Relaxed structures from a DFT study of interstitial H near the interface of nitrided SiO2 on 4H-SiC(11-20)

They can include metastable forms and reference structures, such as a clean host or a free molecule. Learned potentials proposed many of the starting structures, and made any amorphous part.

A periodic cell (C68H5N12O60Si107, charge -1), relaxed in HSE06:
252
Lattice="10.6618 0 0 0 10.0772 0 0.2082 1.0451 27.3764" pbc="T T T"
Si 2.574 0.175 0.666
Si 0.934 2.789 0.692
Si 9.932 5.334 0.709
Si 6.181 7.793 0.747
C 6.283 9.662 0.738
Si 7.992 0.38 0.77
C 2.558 1.979 0.77
Si 4.595 5.251 0.784
Si 0.911 7.793 0.801
Si 6.243 2.802 0.859
N 0.838 4.584 0.881
N 4.625 7.002 0.946
N 9.989 7.081 0.939
N 0.952 9.53 0.891
N 7.828 2.113 0.988
N 6.206 4.556 0.95
Si 0.053 0.205 2.196
Si 5.338 0.223 2.229
C 10.63 2.09 2.2
Si 3.506 2.66 2.164
Si 8.88 2.738 2.241
C 3.557 4.587 2.193
C 8.909 4.629 2.159
Si 1.796 5.219 2.204
Si 7.148 5.245 2.236
C 1.86 7.102 2.242
C 7.189 7.133 2.182
Si 3.63 7.713 2.233
Si 8.964 7.758 2.207
C 3.598 9.599 2.169
C 8.937 9.657 2.187
C 5.301 2.098 2.285
Si 2.701 0.194 3.723
Si 0.899 2.705 3.742
Si 9.81 5.246 3.74
Si 8.041 0.212 3.755
C 2.677 2.09 3.784
C 8.016 2.113 3.802
Si 6.228 2.724 3.79
C 0.918 4.604 3.768
C 6.258 4.62 3.787
Si 4.464 5.224 3.752
C 4.499 7.125 3.791
C 9.816 7.147 3.776
Si 0.944 7.758 3.765
Si 6.274 7.76 3.751
C 0.921 9.65 3.767
C 6.262 9.651 3.758
Si 0.042 0.208 5.295
Si 5.368 0.205 5.289
C 5.351 2.099 5.323
C 10.686 2.1 5.307
Si 3.57 2.715 5.297
Si 8.914 2.726 5.312
C 3.584 4.606 5.301
C 8.919 4.618 5.293
Si 1.809 5.238 5.29
Si 7.143 5.248 5.303
C 1.825 7.135 5.306
C 7.159 7.142 5.295
Si 3.602 7.762 5.301
Si 8.933 7.767 5.298
C 3.592 9.65 5.289
C 8.926 9.655 5.299
Si 0.92 2.725 6.83
Si 6.249 2.73 6.836
C 0.924 4.615 6.837
C 6.256 4.619 6.844
Si 4.479 5.247 6.825
Si 9.814 5.25 6.823
C 4.49 7.143 6.844
C 9.822 7.144 6.836
Si 0.936 7.767 6.827
Si 6.264 7.769 6.82
C 0.929 9.655 6.845
C 6.26 9.657 6.831
Si 2.704 10.288 6.824
Si 8.036 10.291 6.828
C 2.693 2.103 6.854
C 8.025 2.107 6.856
C 5.361 2.111 8.373
C 10.694 2.107 8.376
Si 3.585 2.732 8.375
Si 8.919 2.732 8.377
C 3.591 4.622 8.37
C 8.923 4.621 8.369
Si 1.816 5.252 8.36
Si 7.15 5.256 8.363
C 1.827 7.146 8.363
C 7.159 7.149 8.356
Si 3.602 7.773 8.368
Si 8.934 7.772 8.358
C 3.595 9.662 8.373
C 8.929 9.661 8.371
Si 5.37 10.294 8.355
Si 10.704 10.291 8.376
C 2.696 2.113 9.928
C 8.026 2.113 9.922
Si 0.917 2.731 9.905
Si 6.251 2.741 9.893
C 0.926 4.621 9.901
C 6.26 4.63 9.903
Si 4.486 5.259 9.893
Si 9.812 5.253 9.898
C 9.83 7.148 9.892
C 4.5 7.156 9.91
Si 0.945 7.772 9.888
Si 6.275 7.779 9.882
C 0.935 9.662 9.93
C 6.266 9.666 9.887
Si 2.71 10.294 9.91
Si 8.042 10.297 9.9
C 5.367 2.13 11.426
C 10.689 2.11 11.444
C 3.608 4.639 11.434
C 8.912 4.622 11.447
Si 1.823 5.249 11.421
Si 7.14 5.268 11.431
C 1.843 7.156 11.412
C 7.171 7.164 11.412
Si 3.623 7.781 11.445
Si 8.957 7.781 11.417
C 8.93 9.673 11.443
Si 5.388 10.306 11.41
Si 3.579 2.747 11.458
Si 8.906 2.727 11.461
C 3.601 9.678 11.457
Si 10.707 10.29 11.473
Si 9.836 5.27 12.947
C 9.886 7.156 12.946
C 6.286 9.679 12.948
C 2.653 2.131 13.043
C 8.006 2.113 13.041
Si 0.877 2.706 13.002
Si 6.238 2.757 12.971
C 0.92 4.61 12.968
C 6.257 4.647 13.01
Si 4.472 5.276 12.986
C 4.549 7.158 13.013
Si 0.992 7.775 12.96
Si 6.314 7.784 12.962
Si 2.697 10.325 12.996
Si 8.063 10.285 13.004
C 0.943 9.663 13.074
N 5.208 2.134 14.247
N 2.012 7.095 14.225
N 10.562 1.993 14.315
N 3.481 4.616 14.301
N 7.324 7.129 14.257
N 9.007 9.567 14.339
Si 1.875 5.362 14.39
Si 7.238 5.374 14.446
Si 8.934 7.807 14.414
Si 5.337 10.451 14.357
Si 8.983 2.756 14.526
Si 3.632 2.867 14.464
C 8.992 4.66 14.539
Si 3.583 7.815 14.468
C 3.643 9.679 14.472
Si 10.592 10.321 14.552
H 3.135 10.033 15.377
O 6.341 10.133 15.572
O 0.913 5.154 15.709
O 9.641 7.11 15.725
H 8.412 2.269 15.799
O 6.45 4.946 15.789
Si 9.979 5.504 15.898
O 4.164 7.343 15.91
O 3.152 2.538 16.005
O 0.448 9.91 16.071
O 4.15 4.71 17.116
Si 5.731 5.078 17.207
Si 6.394 10.055 17.152
Si 3.336 3.35 17.413
O 9.56 5.094 17.404
Si 4.641 7.625 17.422
O 5.152 9.142 17.617
O 7.787 9.414 17.582
O 5.84 6.591 17.744
Si 0.549 10.007 17.7
O 6.388 1.453 17.754
O 0.418 1.481 18.092
O 1.908 3.608 18.089
O 6.408 4.037 18.226
O 1.962 9.459 18.261
O 4.224 2.55 18.515
O 3.445 7.376 18.473
O 10.089 9.204 18.558
Si 5.832 2.609 18.703
Si 0.939 2.692 19.007
Si 9.891 5.059 18.982
Si 8.541 9.352 19
O 0.467 6.049 19.336
Si 2.76 8.55 19.345
O 10.306 3.561 19.416
O 7.914 8.08 19.759
O 8.637 5.55 19.884
O 8.283 10.648 19.944
O 3.948 9.372 20.058
O 6.336 2.394 20.2
O 1.764 2.183 20.287
O 1.808 7.935 20.497
Si 8.459 6.928 20.736
Si 0.683 6.816 20.753
Si 7.229 1.28 20.96
O 9.925 7.456 21.2
O 6.152 10.235 21.437
Si 4.564 9.883 21.46
O 3.758 1.155 21.781
Si 2.327 1.886 21.76
O 1.047 5.769 21.931
O 7.481 6.725 21.982
O 8.074 2.049 22.105
O 1.208 0.975 22.496
O 4.294 8.731 22.546
O 2.592 3.227 22.617
O 9.724 4.166 22.706
O 7.048 4.328 22.863
Si 8.338 3.355 23.046
Si 0.219 5.215 23.217
Si 6.853 5.902 23.239
O 5.312 6.443 23.421
Si 4.925 7.987 23.828
O 10.223 6.438 24.011
O 6.38 8.606 24.091
Si 1.02 10.894 24.101
Si 2.347 3.44 24.214
O 1.252 4.611 24.286
O 10.118 10.848 24.435
O 8.51 2.845 24.577
O 7.722 6.098 24.594
O 1.831 9.607 24.586
O 1.685 2.103 24.815
H 5.861 4.798 24.931
O 3.674 3.765 25.019
O 7.549 10.568 25.034
Si 9.117 6.729 25.135
O 3.959 8.262 25.102
O 8.893 8.327 25.083
Si 8.864 1.402 25.22
Si 7.426 8.982 25.237
Si 2.8 9.175 25.813
Si 4.854 4.432 25.884
O 9.503 6.139 26.588
O 6.902 8.412 26.645
O 4.309 5.727 26.71
O 3.338 10.454 26.675
O 9.131 1.351 26.801
O 1.855 8.318 26.812
O 5.688 3.423 26.857
H 0.33 3.569 26.861
H 5.938 11.057 27.235

A periodic cell (C136H9N24O120Si214, charge +1), relaxed in HSE06:
503
Lattice="10.6618 10.0772 0 -10.6618 10.0772 0 0.2082 1.0451 27.3764" pbc="T T T"
Si -8.03 10.245 0.609
Si 2.634 10.246 0.614
C -7.938 12.21 0.578
C 2.721 12.208 0.579
Si 0.944 2.883 0.656
Si -0.712 5.384 0.691
Si -4.467 7.793 0.732
Si 6.197 7.823 0.727
C -4.36 9.681 0.718
C 6.302 9.693 0.717
Si -2.643 10.382 0.737
Si 8.014 10.484 0.738
Si 0.962 12.967 0.657
Si -0.703 15.474 0.694
Si 4.57 5.305 0.794
Si 0.941 7.84 0.786
N -2.783 12.278 0.835
Si 6.263 12.929 0.801
Si -4.48 12.973 0.808
Si 4.588 15.355 0.798
Si 0.942 17.923 0.784
N -4.453 4.603 0.917
N 0.874 4.643 0.869
N -6.036 7.03 0.928
N 4.624 7.045 0.927
N -0.647 7.135 0.914
N -9.654 9.606 0.869
N 1.003 9.606 0.868
N 7.847 12.229 0.93
N -4.461 14.697 0.915
N 0.875 14.723 0.871
N -0.646 17.214 0.913
C 0.04 2.128 2.145
C -1.728 4.668 2.134
C -7.041 9.658 2.136
C 3.617 9.661 2.14
C 0.044 12.205 2.146
C -1.727 14.753 2.136
Si 0.076 0.239 2.185
Si -1.753 2.776 2.191
C 3.581 4.641 2.232
Si -3.499 5.276 2.215
Si 1.813 5.272 2.218
C -3.454 7.167 2.167
C 1.877 7.153 2.232
C 7.208 7.174 2.164
Si -7.014 7.748 2.224
Si -1.676 7.777 2.199
Si 3.646 7.758 2.226
C -1.696 9.694 2.168
C 8.964 9.702 2.165
Si -5.29 10.326 2.222
Si 0.086 10.31 2.19
Si 5.376 10.342 2.214
Si -7.086 12.823 2.211
Si 3.582 12.821 2.217
C 3.58 14.717 2.236
Si -3.502 15.373 2.221
Si 1.822 15.354 2.22
C 1.877 17.232 2.232
Si -1.679 17.881 2.193
C -5.298 12.214 2.258
C 5.343 12.223 2.26
Si -1.702 12.89 2.256
Si 0.917 2.751 3.731
Si -0.84 5.278 3.736
Si -4.363 7.789 3.747
Si 6.299 7.802 3.744
C -9.722 9.688 3.748
C -4.376 9.686 3.738
C 6.287 9.692 3.737
Si -7.943 10.294 3.721
Si -2.598 10.312 3.749
Si 2.721 10.295 3.722
Si 8.069 10.327 3.743
C -7.963 12.194 3.732
C -2.609 12.22 3.735
C 2.693 12.194 3.737
Si 0.928 12.833 3.744
Si -0.833 15.373 3.745
C 0.935 4.643 3.758
C -4.378 4.659 3.77
Si 4.49 5.279 3.775
C -6.143 7.173 3.777
C -0.828 7.181 3.761
C 4.52 7.176 3.776
Si 0.96 7.791 3.765
C 0.938 9.686 3.751
C 8.062 12.228 3.76
Si 6.271 12.843 3.775
Si -4.397 12.852 3.783
C -4.379 14.739 3.768
C 0.934 14.724 3.758
Si 4.495 15.349 3.775
C -0.828 17.266 3.757
Si 0.961 17.874 3.765
Si 0.06 0.24 5.291
C 0.051 2.133 5.279
Si -1.723 2.76 5.297
C 3.604 4.64 5.295
C -1.723 4.65 5.278
Si -3.497 5.28 5.3
Si 1.826 5.273 5.294
C -3.484 7.176 5.282
C 1.844 7.17 5.293
C 7.178 7.178 5.28
Si -7.041 7.795 5.3
Si -1.711 7.795 5.295
Si 3.621 7.797 5.3
C -7.048 9.685 5.269
C -1.717 9.688 5.279
C 3.614 9.686 5.269
C 8.945 9.69 5.281
Si -5.271 10.313 5.284
Si 0.061 10.315 5.293
Si 5.394 10.317 5.28
C -5.282 12.21 5.292
C 0.046 12.21 5.278
C 5.38 12.211 5.294
Si -7.065 12.829 5.283
Si -1.721 12.84 5.296
Si 3.601 12.828 5.285
C -1.725 14.727 5.274
C 3.604 14.717 5.296
Si -3.498 15.365 5.301
Si 1.83 15.352 5.296
C 1.844 17.248 5.292
Si -1.711 17.881 5.294
Si 0.94 2.756 6.821
C -4.388 4.649 6.829
C 0.942 4.645 6.825
Si -0.831 5.279 6.821
Si 4.496 5.278 6.831
C -6.156 7.172 6.831
C -0.823 7.174 6.822
C 4.507 7.173 6.83
Si -4.381 7.797 6.819
Si 0.952 7.796 6.826
Si 6.281 7.8 6.818
C -9.715 9.685 6.828
C -4.384 9.686 6.814
C 0.947 9.685 6.828
C 6.278 9.687 6.814
Si -7.941 10.316 6.819
Si -2.609 10.318 6.823
Si 2.722 10.316 6.819
Si 8.054 10.321 6.822
C -7.946 12.209 6.821
C -2.617 12.213 6.82
C 2.714 12.209 6.822
C 8.047 12.214 6.83
Si -4.393 12.839 6.829
Si 0.94 12.834 6.823
Si 6.27 12.837 6.828
C -4.388 14.727 6.827
C 0.941 14.722 6.824
Si -0.831 15.358 6.822
Si 4.498 15.353 6.831
C -0.824 17.251 6.82
Si 0.952 17.874 6.826
C -3.488 7.174 8.344
C 7.174 7.174 8.343
Si 5.387 10.32 8.35
C 0.051 2.132 8.355
Si -1.725 2.757 8.368
C -1.723 4.646 8.355
C 3.606 4.647 8.359
Si -3.496 5.281 8.361
Si 1.831 5.277 8.36
C 1.843 7.172 8.35
Si -7.046 7.798 8.366
Si -1.713 7.796 8.356
Si 3.616 7.798 8.366
C -7.051 9.688 8.356
C -1.717 9.686 8.354
C 3.61 9.688 8.356
C 8.945 9.686 8.355
Si -5.276 10.319 8.351
Si 0.058 10.316 8.372
C -5.283 12.213 8.351
C 0.05 12.209 8.354
C 5.379 12.213 8.352
Si -7.058 12.836 8.365
Si -1.725 12.835 8.365
Si 3.604 12.835 8.366
C -1.724 14.723 8.353
C 3.606 14.724 8.36
Si -3.497 15.36 8.361
Si 1.831 15.355 8.36
C 1.842 17.249 8.35
Si -1.714 17.875 8.355
Si 0.058 20.394 8.372
Si 0.933 2.752 9.898
C 0.939 4.641 9.889
C -4.388 4.651 9.891
Si -0.837 5.274 9.895
Si 4.5 5.281 9.893
C -6.148 7.177 9.897
C -0.819 7.169 9.881
C 4.514 7.177 9.897
Si -4.373 7.8 9.88
Si 0.958 7.794 9.886
Si 6.289 7.801 9.879
C -9.713 9.683 9.916
C -4.382 9.688 9.874
C 0.948 9.683 9.916
C 6.28 9.688 9.874
Si -7.938 10.315 9.905
Si -2.606 10.318 9.894
Si 2.724 10.315 9.904
Si 8.056 10.318 9.895
C -7.95 12.211 9.906
C -2.62 12.212 9.899
C 2.711 12.211 9.906
C 8.042 12.212 9.903
Si -4.396 12.84 9.886
Si 0.933 12.83 9.899
Si 6.266 12.84 9.886
C -4.388 14.728 9.89
C 0.938 14.718 9.889
Si -0.837 15.351 9.895
Si 4.5 15.357 9.893
C -0.819 17.246 9.88
Si 0.958 17.871 9.886
C 0.042 2.127 11.429
C -1.738 4.639 11.435
C 3.62 4.655 11.423
Si -3.51 5.285 11.429
Si 1.835 5.266 11.42
C -3.48 7.181 11.402
C 1.854 7.173 11.401
C 7.182 7.181 11.402
Si -7.028 7.797 11.441
Si -1.694 7.798 11.415
Si 3.634 7.798 11.441
C -7.048 9.695 11.445
C -1.719 9.69 11.43
C 3.614 9.695 11.445
C 8.943 9.69 11.43
Si -5.262 10.323 11.406
Si 5.4 10.323 11.406
C -5.281 12.224 11.41
C 0.041 12.204 11.428
C 5.381 12.224 11.411
Si -7.069 12.841 11.449
Si 3.593 12.841 11.449
C -1.738 14.716 11.434
C 3.619 14.733 11.423
Si 1.835 15.344 11.42
Si -3.51 15.363 11.429
C 1.854 17.25 11.401
Si -1.694 17.876 11.414
Si -1.742 2.745 11.454
Si 0.057 10.307 11.469
Si -1.742 12.822 11.452
Si 0.057 20.385 11.47
Si -0.816 5.283 12.944
C -0.767 7.169 12.938
C -4.364 9.692 12.941
C 6.298 9.692 12.94
Si -0.816 15.36 12.944
C -0.767 17.246 12.938
Si 0.89 2.719 12.996
C 0.931 4.623 12.959
Si 4.482 5.289 12.983
C -6.103 7.171 13.002
C 4.559 7.171 13.001
Si -4.338 7.796 12.96
Si 1 7.788 12.955
Si 6.324 7.796 12.959
Si -7.954 10.337 12.991
Si -2.588 10.298 12.998
Si 2.708 10.337 12.991
Si 8.074 10.298 12.998
C -7.996 12.221 13.025
C -2.643 12.203 13.024
C 2.665 12.221 13.024
C 8.019 12.203 13.026
Si -4.411 12.847 12.965
Si 0.889 12.796 12.995
Si 6.25 12.847 12.966
C -4.395 14.737 13.002
C 0.93 14.7 12.959
C 6.267 14.737 13.002
Si 4.482 15.366 12.983
Si 1 17.865 12.956
C 0.953 9.677 13.066
C 0.953 19.754 13.066
N -3.33 7.137 14.25
N 2.019 7.104 14.213
N -5.441 12.218 14.234
N 5.22 12.217 14.235
N -3.33 17.214 14.249
N 2.02 17.181 14.213
N -0.089 2.001 14.303
N 3.49 4.624 14.291
N -1.647 9.577 14.328
N 9.015 9.576 14.329
N -0.09 12.079 14.302
N 3.489 14.701 14.29
Si -3.417 5.382 14.448
Si 1.883 5.372 14.389
Si -1.721 7.815 14.413
Si -5.314 10.457 14.357
Si 5.348 10.457 14.357
Si 1.883 15.449 14.388
Si -3.417 15.459 14.447
Si -1.721 17.892 14.413
Si -1.668 2.766 14.518
C -1.661 4.669 14.528
Si -7.072 7.822 14.462
Si 3.59 7.822 14.462
C -7.01 9.687 14.463
C 3.651 9.687 14.463
Si -1.668 12.844 14.517
Si -7.018 12.952 14.454
Si 3.643 12.951 14.453
C -1.661 14.746 14.529
Si -0.063 10.33 14.552
Si -0.063 20.407 14.552
H -7.519 10.042 15.368
H 3.143 10.042 15.368
O -4.322 10.124 15.576
O 6.34 10.119 15.575
O 0.919 5.161 15.703
O -1.015 7.113 15.721
O 0.918 15.238 15.703
O -1.016 17.19 15.721
O -4.199 4.944 15.791
H -2.246 12.349 15.784
H 8.417 12.35 15.786
O -4.198 15.021 15.791
Si -0.679 5.506 15.895
O -6.493 7.325 15.894
O 4.168 7.324 15.893
Si -0.679 15.584 15.896
O -7.508 12.603 15.983
O 3.149 12.604 15.981
O 0.438 9.911 16.074
O 0.438 19.986 16.073
O 4.157 4.682 17.106
O 4.155 14.759 17.104
Si -4.283 10.018 17.158
Si 6.376 10.015 17.156
Si -4.927 15.133 17.209
Si 5.734 15.131 17.209
O -1.114 5.074 17.391
Si -6.038 7.596 17.416
Si 4.622 7.596 17.416
Si -7.323 13.401 17.4
Si 3.336 13.401 17.397
O -1.111 15.154 17.395
O -5.543 9.121 17.608
O 5.113 9.122 17.606
O -2.913 9.334 17.599
O 7.743 9.326 17.599
O 5.826 6.569 17.75
Si 0.527 9.976 17.708
Si 0.525 20.052 17.707
O -4.836 6.567 17.75
O -4.259 11.489 17.77
O 6.402 11.488 17.765
O 0.403 1.444 18.122
O 1.907 3.573 18.072
O 0.406 11.522 18.125
O 1.905 13.653 18.072
O -4.254 14.082 18.226
O 6.404 14.079 18.225
O -8.727 9.419 18.269
O 1.938 9.421 18.269
O 3.415 7.331 18.453
O -6.438 12.592 18.497
O 4.221 12.587 18.491
O 3.417 17.41 18.453
O -0.6 9.164 18.555
O -0.603 19.24 18.553
Si 5.827 12.649 18.696
Si -4.832 12.653 18.7
Si 0.943 2.668 19.003
Si -0.79 5.029 18.971
Si -2.147 9.291 19.01
Si 8.512 9.289 19.009
Si 0.944 12.746 19.005
Si -0.789 15.106 18.974
O 0.434 6.038 19.317
Si -7.927 8.498 19.337
Si 2.735 8.496 19.337
O 0.437 16.113 19.324
O -0.348 3.541 19.415
O -0.348 13.618 19.418
O -2.768 8.032 19.805
O -2.766 18.108 19.809
O -2.046 5.499 19.887
O -2.405 10.594 19.948
O 8.252 10.594 19.942
O -2.043 15.576 19.894
O -6.729 9.301 20.061
O 3.934 9.295 20.064
O -4.35 12.425 20.209
O 6.301 12.419 20.206
O -8.87 12.254 20.284
O 1.794 12.26 20.287
O 1.784 7.895 20.502
O 1.787 17.971 20.504
Si 0.657 6.776 20.742
Si 0.66 16.854 20.747
Si -2.229 6.862 20.761
Si -2.225 16.94 20.766
Si -3.466 11.296 20.953
Si 7.193 11.295 20.952
O -0.763 7.388 21.234
O -0.76 17.465 21.241
O -4.533 10.17 21.447
O 6.129 10.167 21.447
Si -6.112 9.784 21.465
Si 4.552 9.781 21.466
Si -8.322 11.917 21.747
Si 2.342 11.918 21.748
O -6.936 11.115 21.826
O 3.724 11.11 21.827
O 1.029 5.704 21.903
O 1.032 15.784 21.912
O -3.197 6.619 22.024
O -3.19 16.695 22.032
O -2.621 12.049 22.122
O 8.038 12.052 22.112
O -6.354 8.6 22.538
O 4.314 8.599 22.544
O -9.492 11.059 22.481
O 1.169 11.06 22.482
O -8.005 13.241 22.631
O 2.66 13.237 22.638
O -0.993 4.121 22.659
O -0.987 14.196 22.674
Si -2.349 3.279 23.038
Si -2.348 13.361 23.036
O -3.667 14.302 22.955
O 6.994 14.302 22.954
Si 0.174 5.154 23.165
Si 0.183 15.233 23.176
Si -3.822 5.804 23.288
Si -3.821 15.883 23.292
O -5.355 6.322 23.554
O 5.309 6.319 23.561
Si -5.726 7.894 23.838
Si 4.944 7.896 23.844
O -0.474 6.365 23.989
O -0.468 16.437 24.008
O -4.274 8.542 24.072
O 6.401 8.528 24.075
Si -9.642 10.85 24.074
Si 1.028 10.849 24.073
Si 2.312 3.392 24.19
O 1.197 4.536 24.242
Si 2.323 13.467 24.199
O 1.208 14.614 24.251
O -8.762 9.593 24.537
O 1.904 9.593 24.538
O -0.522 10.722 24.456
O 10.136 10.727 24.455
O -2.1 12.858 24.573
O 8.569 12.856 24.564
O -2.97 5.998 24.664
O -2.965 16.057 24.672
O -9.006 12.137 24.823
O 1.647 12.14 24.827
O 7.564 10.515 25.039
Si -1.561 6.657 25.121
O -6.659 8.234 25.132
O 4.009 8.238 25.137
O -1.775 8.257 25.068
O -3.1 10.51 25.056
O -7.073 13.835 25.099
O 3.599 13.821 25.108
Si -1.563 16.732 25.131
O -1.774 18.328 25.087
Si -3.234 8.918 25.211
Si 7.433 8.93 25.218
Si -1.774 11.403 25.179
Si 8.891 11.414 25.201
Si -7.816 9.178 25.773
Si 2.85 9.179 25.776
O -1.125 6.129 26.59
O -3.754 8.4 26.643
O 6.901 8.4 26.642
O -7.271 10.492 26.627
O 3.386 10.495 26.629
Si -6.645 14.084 26.625
Si 4.046 14.07 26.634
O -1.144 16.175 26.606
H 0.422 3.618 26.792
O 1.891 8.377 26.807
O 9.162 11.414 26.789
O -1.51 11.465 26.781
O -5.081 13.567 26.842
H 0.405 13.703 26.808
O 1.891 18.453 26.807
O 4.109 5.628 26.864
O 5.593 13.55 26.851
O 4.112 15.694 26.867
H -4.682 11.075 27.2
H 5.973 11.083 27.202
H -2.104 13.624 27.351
